Relaxed structures: P43212 SiO2(001) on P2/c ScNbO4(110)

2 cells of SiO2(001) on 3 of ScNbO4(110), with [100] along [1-10]; the film is strained by +1.7% and −1.2% in the plane and −0.7% along its normal. The learned potential PET-MAD placed the film on the substrate, for up to three pairs of terminations. DFT then relaxed up to 6 Å on each side of the interface, with the rest of the substrate held and the rest of the film rigid, and the same atoms of each slab alone.

The strained slab of P43212 SiO2(001) alone (108 O and 54 Si atoms), relaxed in r2SCAN+rVV10:
162
Lattice="-0.0962 7.4417 0 -15.2667 0 0 0 0 33.6" pbc="T T F"
O -13.612 4.934 7.039
O -7.55 1.815 7.343
O -6.547 4.894 7.748
O -3.614 5.272 8.211
Si -8.316 1.104 8.428
Si -14.188 5.086 8.436
O -4.171 0.808 8.455
O -0.666 4.952 8.489
Si -5.132 4.939 8.627
O -8.374 6.929 8.683
Si -7.618 5.516 8.84
Si -2.747 0.869 8.974
Si -2.088 5.426 8.996
O -13.806 6.512 9.259
O -1.952 7.031 9.254
O -9.256 1.83 9.518
O -1.98 2.171 9.494
O -5.141 3.656 9.571
O -13.689 3.954 9.59
O -8.622 4.468 9.572
O -6.048 6.083 9.61
O -13.001 1.46 10.317
Si -9.549 3.236 10.323
O -2.413 4.655 10.4
O -5.811 1.328 10.476
O -11.162 3.403 10.519
Si -12.841 3.057 10.582
Si -13.412 7.323 10.563
Si -2.216 3.109 10.813
Si -5.789 7.217 10.816
Si -5.164 2.751 10.891
O -3.645 2.603 11.444
O -12.082 6.749 11.352
O -4.365 6.806 11.41
O -7.137 6.932 11.602
O -14.665 7.141 11.593
O -0.965 2.928 11.786
O -8.811 3.065 11.765
O -6.148 3.385 12.002
O -13.56 3.329 12.075
O -9.61 6.79 12.29
O -1.896 6.833 12.311
Si -15.039 3.497 12.748
Si -7.591 3.496 12.748
Si -0.346 6.577 12.74
Si -11.189 6.773 12.682
Si -3.43 6.778 12.747
Si -8.115 6.543 12.806
O -7.786 5.026 13.172
O -0.152 5.026 13.172
O -11.422 5.433 13.543
O -3.789 5.433 13.543
O -11.373 0.629 13.607
O -3.74 0.629 13.607
O -15.197 2.631 14.11
O -7.564 2.631 14.11
O -15.31 7.438 14.05
O -7.677 7.438 14.05
O -11.561 3.036 14.501
O -3.928 3.036 14.501
Si -14.858 1.293 14.933
Si -7.225 1.293 14.933
Si -11.763 1.497 14.904
Si -4.13 1.497 14.904
Si -11.516 4.587 14.898
Si -3.883 4.587 14.898
O -13.298 1.248 15.335
O -5.665 1.248 15.335
O -12.87 5.015 15.664
O -5.237 5.015 15.664
O -10.204 4.853 15.796
O -2.571 4.853 15.796
O -10.807 1.103 16.138
O -3.173 1.103 16.138
O -8.135 1.295 16.257
O -0.502 1.295 16.257
O -7.706 4.989 16.571
O -0.073 4.989 16.571
Si -9.483 0.862 17.031
Si -1.849 0.862 17.031
Si -13.783 5.011 16.988
Si -6.15 5.011 16.988
Si -9.236 5.231 17.022
Si -1.603 5.231 17.022
O -9.48 6.759 17.441
O -1.847 6.759 17.441
O -13.466 6.351 17.815
O -5.833 6.351 17.815
O -13.424 3.712 17.87
O -5.791 3.712 17.87
O -9.574 4.346 18.32
O -1.941 4.346 18.32
O -9.599 1.713 18.382
O -1.965 1.713 18.382
O -13.237 1.308 18.771
O -5.604 1.308 18.771
Si -13.035 2.848 19.17
Si -5.402 2.848 19.17
Si -9.939 3.052 19.203
Si -2.305 3.052 19.203
Si -13.374 7.2 19.169
Si -5.74 7.2 19.169
O -11.5 3.101 19.6
O -3.867 3.101 19.6
O -12.018 6.777 19.936
O -4.385 6.777 19.936
O -14.685 6.931 20.067
O -7.051 6.931 20.067
O -13.995 3.246 20.401
O -6.362 3.246 20.401
O -9.033 3.047 20.53
O -1.4 3.047 20.53
O -9.55 6.808 20.843
O -1.916 6.808 20.843
Si -11.11 6.955 21.25
Si -3.476 6.955 21.25
Si -7.684 3.486 21.3
Si -0.05 3.486 21.3
Si -8.015 6.568 21.29
Si -0.382 6.568 21.29
O -7.814 5.032 21.72
O -0.18 5.032 21.72
O -11.345 0.979 21.849
O -3.711 0.979 21.849
O -11.511 5.79 22.312
O -3.878 5.79 22.312
O -15.138 0.029 22.547
O -7.505 0.029 22.547
O -15.149 2.669 22.676
O -7.516 2.669 22.676
O -11.474 3.288 23.167
O -3.84 3.288 23.167
Si -11.61 1.671 23.296
Si -3.977 1.671 23.296
Si -14.722 1.306 23.445
Si -7.089 1.306 23.445
Si -11.771 4.812 23.55
Si -4.138 4.812 23.55
O -13.129 1.313 23.737
O -5.496 1.313 23.737
O -13.315 5.002 24.052
O -5.682 5.002 24.052
O -10.497 1.055 24.276
O -2.863 1.055 24.276
O -7.889 1.207 24.821
O -0.256 1.207 24.821
O -10.782 5.319 24.759
O -3.149 5.319 24.759
O -8.11 5.357 24.922
O -0.476 5.357 24.922
Si -14.277 4.755 25.318
Si -6.643 4.755 25.318
Si -9.501 5.947 25.396
Si -1.867 5.947 25.396
Si -9.392 1.425 25.48
Si -1.759 1.425 25.48
O -9.615 2.746 26.219
O -1.982 2.746 26.219
O -9.574 7.26 26.238
O -1.941 7.26 26.238
O -13.882 4.172 26.648
O -6.248 4.172 26.648
